Relaxed point defects in Cs3InS3 (C2/m)

Each is one defect in a periodic cell, named by the atoms that it adds and removes. Nearby atoms may have rearranged, and its site needn't be the most stable one. Unless it was free, the lattice is the bulk crystal's, which may come from another functional.

One interstitial Cu atom (Cs24CuIn8S24), relaxed in r2SCAN+rVV10 with the lattice free:
57
Lattice="6.4542 -6.7567 -8.2192 12.9082 0.0001 -16.4384 5.589 13.5137 16.3346" pbc="T T T"
In 17.203 -6.605 -21.841
Cs 18.777 -3.283 -20.22
S 16.24 -1.735 -18.123
Cs 12.973 -2.48 -16.416
Cu 17.522 -1.598 -16.449
Cs 16.111 1.027 -15.035
S 13.282 -0.216 -13.659
In 19.945 0.242 -13.612
Cs 11.609 -3.517 -12.714
Cs 16.98 3.239 -11.964
Cs 21.537 3.566 -12.038
In 13.241 -0.263 -11.13
S 10.697 0.034 -11.094
S 9.306 -4.347 -10.123
S 14.323 1.559 -9.943
S 18.918 5.089 -9.862
Cs 7.745 -0.595 -9.487
Cs 15.617 4.277 -8.262
Cs 11.068 -2.168 -8.229
Cs 11.068 1.934 -8.229
Cs 19.006 7.257 -6.99
S 12.349 5.022 -6.555
S 7.813 1.559 -6.516
S 8.193 -2.409 -6.264
S 16.024 6.545 -5.469
S 11.439 0.034 -5.364
In 8.894 -0.263 -5.329
Cs 9.813 3.474 -4.458
Cs 14.483 3.258 -4.432
Cs 19.695 10.014 -3.911
In 16.024 6.592 -2.929
S 8.853 -0.216 -2.799
In 11.386 0.152 -2.837
S 13.497 6.944 -2.831
S 12.133 2.311 -1.987
S 7.488 4.348 -1.976
S 16.75 4.441 -2.025
S 17.155 8.42 -1.8
Cs 6.024 1.026 -1.423
Cs 10.572 6.16 -1.308
Cs 13.862 4.5 -0.062
Cs 13.862 9.179 -0.062
Cs 9.316 2.223 0.021
Cs 7.936 6.162 1.247
S 15.26 11.846 1.519
S 10.569 8.42 1.676
S 6.376 2.41 1.884
S 10.975 4.44 1.901
S 14.227 6.944 2.707
In 11.7 6.592 2.805
Cs 12.641 10.323 3.695
S 11.701 6.545 5.345
In 14.234 6.999 5.268
Cs 8.718 7.257 6.866
Cs 11.954 8.98 8.074
Cs 10.698 12.917 9.403
S 9.137 9.068 10.082
